Relaxed structures from a DFT study of gaseous n-Si4H10; name: tetrasilane

They can include metastable forms and fragments. An ion may have rearranged or come apart. Learned potentials proposed many of the starting structures.

The neutral form of the molecule with SMILES [SiH3][SiH2][SiH2][SiH3] (10 H and 4 Si atoms, singlet), relaxed in ωB97X-D3(BJ):
14
pbc="F F F"
Si -1.949 0.636 0.988
Si -0.863 -1.338 0.402
Si 1.392 -0.874 0.066
Si 1.563 0.982 -1.329
H -1.89 1.587 -0.155
H -1.272 1.261 2.156
H -3.375 0.392 1.334
H -1.45 -1.861 -0.863
H -1.045 -2.365 1.466
H 2.033 -0.565 1.375
H 2.091 -2.042 -0.538
H 2.978 1.266 -1.687
H 0.789 0.75 -2.578
H 0.998 2.172 -0.637

The cation of the molecule with SMILES [SiH3][SiH2][SiH2][SiH3] (10 H and 4 Si atoms, charge +1, doublet), relaxed in ωB97X-D3(BJ):
14
pbc="F F F"
Si -1.564 1.08 -1.736
Si -0.091 1.2 0.141
Si 0.423 -1.082 -0.332
Si 1.313 -1.171 1.881
H -0.893 0.305 -2.801
H -1.753 2.506 -2.094
H -2.776 0.416 -1.216
H 1.139 2.004 -0.006
H -0.759 1.352 1.45
H -0.799 -1.883 -0.549
H 1.379 -1.126 -1.457
H 0.131 -1.331 2.752
H 2.047 0.087 2.133
H 2.202 -2.357 1.833

The anion of the molecule with SMILES [SiH3][SiH2][SiH2][SiH3] (10 H and 4 Si atoms, charge -1, doublet), relaxed in ωB97X-D3(BJ):
14
pbc="F F F"
Si 3.214 -0.873 0.683
Si 1.032 -0.628 -0.242
Si -1.029 0.621 0.233
Si -3.217 0.877 -0.679
H 3.126 -1.332 2.109
H 3.902 0.46 0.753
H 4.26 -1.785 0.076
H 1.348 -0.268 -1.669
H 0.574 -2.06 -0.314
H -1.341 0.26 1.661
H -0.567 2.052 0.307
H -3.91 -0.453 -0.748
H -3.135 1.339 -2.105
H -4.257 1.791 -0.065

The neutral form of the molecule with SMILES [SiH3][SiH][SiH2][SiH3] (9 H and 4 Si atoms, doublet), relaxed in ωB97X-D3(BJ):
13
pbc="F F F"
Si -2.109 0.868 0.777
Si -0.634 1.331 -0.946
Si 0.701 -0.476 -1.475
Si 1.751 -1.113 0.504
H -2.774 -0.432 0.493
H -1.401 0.76 2.083
H -3.145 1.928 0.891
H 0.164 2.564 -0.693
H 1.698 -0.125 -2.522
H -0.152 -1.589 -1.972
H 0.704 -1.47 1.499
H 2.537 0.032 1.035
H 2.659 -2.278 0.325

The cation of the molecule with SMILES [SiH3][SiH][SiH2][SiH3] (9 H and 4 Si atoms, charge +1, singlet), relaxed in ωB97X-D3(BJ):
13
pbc="F F F"
Si 0.269 2.391 0.004
Si -0.818 0.333 0.272
Si -0.645 -1.379 -1.28
Si 0.721 -1.813 0.524
H 0.466 2.97 1.349
H 1.543 2.048 -0.667
H -0.626 3.195 -0.857
H -1.931 0.152 1.229
H 0.082 -1.021 -2.511
H -1.826 -2.254 -1.384
H 0.274 -2.711 1.605
H 0.324 -0.381 1.269
H 2.167 -1.53 0.445

The anion of the molecule with SMILES [SiH3][SiH][SiH2][SiH3] (9 H and 4 Si atoms, charge -1, singlet), relaxed in ωB97X-D3(BJ):
13
pbc="F F F"
Si -2.09 0.729 0.407
Si -0.6 1.723 -1.09
Si 0.465 -0.351 -1.28
Si 1.863 -0.835 0.52
H -3.189 -0.014 -0.302
H -1.579 -0.281 1.4
H -2.827 1.72 1.268
H 0.347 2.181 0.023
H 1.382 -0.542 -2.462
H -0.468 -1.526 -1.387
H 1.192 -0.707 1.846
H 3.025 0.108 0.547
H 2.48 -2.206 0.511

The neutral form of the molecule with SMILES [SiH2][SiH2][SiH3] (7 H and 3 Si atoms, doublet), relaxed in ωB97X-D3(BJ):
10
pbc="F F F"
Si 2.059 0.534 -0.593
Si 0.129 -0.729 -0.763
Si -1.447 0.013 0.786
H 1.845 1.971 -0.904
H 2.721 0.412 0.734
H -0.414 -0.601 -2.139
H 0.458 -2.155 -0.508
H -0.888 -0.111 2.156
H -1.76 1.441 0.526
H -2.703 -0.776 0.707

The cation of the molecule with SMILES [SiH2][SiH2][SiH3] (7 H and 3 Si atoms, charge +1, singlet), relaxed in ωB97X-D3(BJ):
10
pbc="F F F"
Si 1.265 0.103 0.566
Si 0.044 -1.113 -0.979
Si -1.29 0.517 -0.021
H 2.139 1.201 0.122
H 1.463 -0.415 1.928
H 0.408 -0.852 -2.379
H -0.276 -2.483 -0.553
H -0.042 1.069 0.941
H -1.517 1.795 -0.715
H -2.193 0.178 1.091

The anion of the molecule with SMILES [SiH2][SiH2][SiH3] (7 H and 3 Si atoms, charge -1, singlet), relaxed in ωB97X-D3(BJ):
10
pbc="F F F"
Si 2.328 0.499 -0.746
Si 0.295 -0.672 -0.789
Si -1.334 0.034 0.73
H 1.594 1.845 -0.753
H 2.397 0.394 0.782
H -0.445 -0.639 -2.1
H 0.389 -2.148 -0.503
H -0.87 -0.067 2.147
H -1.715 1.465 0.529
H -2.639 -0.713 0.703

The neutral form of the molecule with SMILES [SiH2][SiH2][SiH2][SiH3] (9 H and 4 Si atoms, doublet), relaxed in ωB97X-D3(BJ):
13
pbc="F F F"
Si -2.408 -0.005 0.663
Si -0.819 -1.584 0.091
Si 0.925 -0.496 -1.001
Si 1.497 1.359 0.283
H -1.913 0.949 1.695
H -2.924 0.763 -0.505
H -0.31 -2.212 1.341
H -1.43 -2.637 -0.763
H 2.098 -1.395 -1.187
H 0.456 -0.045 -2.34
H 1.719 0.944 1.695
H 2.73 2.02 -0.22
H 0.379 2.339 0.25

The cation of the molecule with SMILES [SiH2][SiH2][SiH2][SiH3] (9 H and 4 Si atoms, charge +1, singlet), relaxed in ωB97X-D3(BJ):
13
pbc="F F F"
Si 1.537 0.561 0.534
Si 0.813 -1.493 -0.315
Si -1.083 -0.533 -1.257
Si -1.354 0.877 0.584
H 2.183 0.723 1.851
H 1.973 1.553 -0.471
H 1.84 -2.058 -1.214
H 0.471 -2.36 0.836
H -0.743 0.312 -2.424
H -2.282 -1.375 -1.447
H -1.886 2.252 0.512
H 0.166 1.342 0.944
H -1.635 0.198 1.867

The anion of the molecule with SMILES [SiH2][SiH2][SiH2][SiH3] (9 H and 4 Si atoms, charge -1, singlet), relaxed in ωB97X-D3(BJ):
13
pbc="F F F"
Si -2.661 0.481 -0.309
Si -1.249 -1.378 -0.124
Si 0.961 -0.751 -0.51
Si 1.405 1.189 0.703
H -1.765 1.234 0.686
H -1.901 0.966 -1.553
H -1.199 -2.014 1.24
H -1.495 -2.548 -1.041
H 2.059 -1.717 -0.153
H 1.211 -0.404 -1.946
H 0.906 1.098 2.105
H 2.885 1.424 0.817
H 0.843 2.42 0.086
